Relaxed structures: Im-3m Li(100) on R-3c LaCuO3(01-12)

5 cells of Li(100) on 2 of LaCuO3(01-12), with [012] along [2-201]; the film is strained by −0.4% and −1.7% in the plane and +2.1% along its normal. The learned potential PET-MAD placed the film on the substrate, for up to three pairs of terminations. DFT then relaxed up to 6 Å on each side of the interface, with the rest of the substrate held and the rest of the film rigid, and the same atoms of each slab alone.

The interface (Cu12La12Li35O36), relaxed in r2SCAN+rVV10:
95
Lattice="5.4009 5.4696 0 -5.4009 5.4696 0 0 0 35.84" pbc="T T F"
Cu 2.541 2.731 6.617
Cu -0.159 5.47 6.617
Cu 5.242 5.47 6.617
Cu 2.541 8.2 6.617
O 1.177 1.38 6.793
O -1.524 6.82 6.792
O 1.177 6.85 6.793
O 3.877 6.82 6.792
O -1.502 4.094 6.894
O 1.2 4.107 6.891
O 3.898 4.094 6.894
O 1.2 9.577 6.891
La -0.168 2.731 8.457
La -2.868 5.473 8.456
La 2.533 5.473 8.456
La -0.168 8.2 8.457
O -0.135 0.153 8.692
O -0.136 5.623 8.692
O -2.838 8.046 8.695
O 2.563 8.046 8.695
O 1.056 3.941 10.431
O -1.644 4.265 10.431
O 3.757 4.265 10.431
O 1.056 9.41 10.431
Cu 2.566 2.741 10.534
Cu -0.133 5.462 10.533
Cu 5.267 5.462 10.533
Cu 2.566 8.211 10.534
O -1.356 1.493 10.752
O -4.054 6.71 10.755
O 1.347 6.71 10.755
O -1.356 6.963 10.752
La 2.633 5.43 12.249
La -0.069 2.768 12.255
La -2.75 5.462 12.277
La -0.079 8.22 12.274
O -2.886 3.002 12.503
O 2.54 2.977 12.494
O -0.108 5.229 12.481
O -0.112 10.677 12.509
Cu 2.612 2.742 14.527
Cu -0.133 5.499 14.484
Cu 2.47 8.335 14.492
Cu -0.029 10.839 14.504
O -1.477 6.844 14.561
O 3.923 6.859 14.638
O 1.162 7.006 14.716
O -1.606 4.161 14.812
O -4.134 6.73 14.758
O 1.245 4.127 14.876
O -1.335 9.548 14.98
La -0.22 2.707 16.066
La 2.613 5.629 16.07
La -2.782 5.503 16.25
La -0.148 8.103 16.313
O -1.714 6.98 17.717
Li 2.64 8.225 17.749
O -1.269 4.048 17.932
O 1.294 6.721 17.933
O 4.177 6.662 17.85
O 1.23 9.622 17.991
Li -0.344 5.711 18.215
Li -0.058 10.85 18.539
Li -0.708 2.613 19.035
Li 2.738 6.117 18.969
Li -2.54 7.861 18.98
Li -2.64 4.738 19.088
Li 0.75 8.12 19.158
Li 0.979 4.561 20.639
Li 3.758 3.917 21.129
Li 1.615 2.03 21.832
Li -4.402 4.55 22.007
Li 2.991 6.388 22.042
Li -1.432 3.733 22.128
Li -0.349 6.878 22.111
Li -0.298 1.453 23.942
Li 0.782 4.734 23.942
Li -2.459 5.828 23.942
Li 1.862 8.016 23.942
Li -1.378 9.11 23.942
Li 1.861 2.548 25.661
Li -1.379 3.642 25.661
Li -4.619 4.736 25.661
Li 2.942 5.83 25.661
Li -0.299 6.924 25.661
Li -0.297 1.459 27.383
Li 0.783 4.74 27.383
Li -2.457 5.834 27.383
Li 1.863 8.022 27.383
Li -1.377 9.116 27.383
Li 1.863 2.552 29.267
Li -1.377 3.646 29.267
Li -4.618 4.74 29.267
Li 2.943 5.834 29.267
Li -0.297 6.928 29.267

The strained slab of Im-3m Li(100) alone (Li35), relaxed in r2SCAN+rVV10:
35
Lattice="5.4009 5.4696 0 -5.4009 5.4696 0 0 0 24" pbc="T T F"
Li 1.906 2.433 6.438
Li -1.334 3.526 6.436
Li 2.987 5.713 6.439
Li -0.253 6.809 6.437
Li 0.827 10.091 6.439
Li -0.254 1.338 8.449
Li 0.825 4.619 8.449
Li -2.413 5.712 8.448
Li 1.908 7.9 8.449
Li -1.334 8.993 8.448
Li 1.907 2.429 10.307
Li -1.334 3.523 10.309
Li 2.987 5.71 10.307
Li -0.253 6.805 10.308
Li 0.826 10.087 10.307
Li -0.253 1.333 11.994
Li 0.827 4.615 11.994
Li -2.414 5.709 11.994
Li 1.907 7.897 11.994
Li -1.334 8.991 11.994
Li 1.906 2.429 13.712
Li -1.334 3.523 13.712
Li 2.987 5.711 13.712
Li -0.254 6.805 13.712
Li 0.826 10.086 13.712
Li -0.252 1.339 15.434
Li 0.828 4.621 15.434
Li -2.412 5.715 15.434
Li 1.908 7.903 15.434
Li -1.332 8.996 15.434
Li 1.908 2.433 17.318
Li -1.332 3.527 17.318
Li 2.988 5.714 17.318
Li -0.252 6.808 17.318
Li 0.828 10.09 17.318
